Relaxed surfaces of NbPt3 (I4/mmm)

Miller indices refer to the conventional cell with roughly a = 3.9 Å, c = 8.1 Å. A slab's termination, or an adsorbate's site, needn't be the most stable one. Unless it was free, the lattice is the bulk crystal's, which may come from another functional.

A (112) slab (4 Nb and 12 Pt atoms), relaxed in RPBE:
16
Lattice="4.9545 0 0 0 5.6353 0 0 0 21.7329" pbc="T T F"
Pt 4.944 2.818 7.327
Pt 2.538 1.447 7.4
Pt 2.538 4.189 7.4
Nb 0.05 0 7.566
Nb 3.401 2.818 9.582
Pt 3.368 0 9.67
Pt 0.899 1.408 9.743
Pt 0.899 4.227 9.743
Pt 4.203 1.41 11.99
Pt 4.203 4.225 11.99
Pt 1.734 2.818 12.063
Nb 1.701 0 12.151
Nb 0.098 2.818 14.167
Pt 2.564 1.371 14.333
Pt 2.564 4.264 14.333
Pt 0.158 0 14.406

A (112) slab with H added as an adsorbate (1 H, 4 Nb and 12 Pt atoms), relaxed in RPBE with the first 8 atoms held:
17
Lattice="4.9545 0 0 0 5.6353 0 0 0 21.7329" pbc="T T F"
Pt 4.944 2.818 6.077
Pt 2.538 1.447 6.15
Pt 2.538 4.189 6.15
Nb 0.05 0 6.316
Nb 3.401 2.818 8.332
Pt 3.368 0 8.42
Pt 0.899 1.408 8.493
Pt 0.899 4.227 8.493
Pt 4.204 1.428 10.733
Pt 1.727 2.853 10.822
Pt 4.165 4.239 10.752
Nb 1.694 0.017 10.886
Nb 0.093 2.779 12.925
Pt 2.574 1.337 13.067
Pt 0.167 5.624 13.106
Pt 2.645 4.156 13.181
H 2.414 4.309 14.738

A (112) slab with H added as an adsorbate (1 H, 4 Nb and 12 Pt atoms), relaxed in RPBE with the first 8 atoms held:
17
Lattice="4.9545 0 0 0 5.6353 0 0 0 21.7329" pbc="T T F"
Pt 4.944 2.818 6.077
Pt 2.538 1.447 6.15
Pt 2.538 4.189 6.15
Nb 0.05 0 6.316
Nb 3.401 2.818 8.332
Pt 3.368 0 8.42
Pt 0.899 1.408 8.493
Pt 0.899 4.227 8.493
Pt 4.183 1.414 10.731
Pt 4.183 4.222 10.731
Pt 1.724 2.818 10.836
Nb 1.679 0 10.891
Nb 0.02 2.818 12.919
Pt 0.089 0 13.078
Pt 2.511 1.404 13.152
Pt 2.511 4.231 13.152
H 2.644 0 14.242
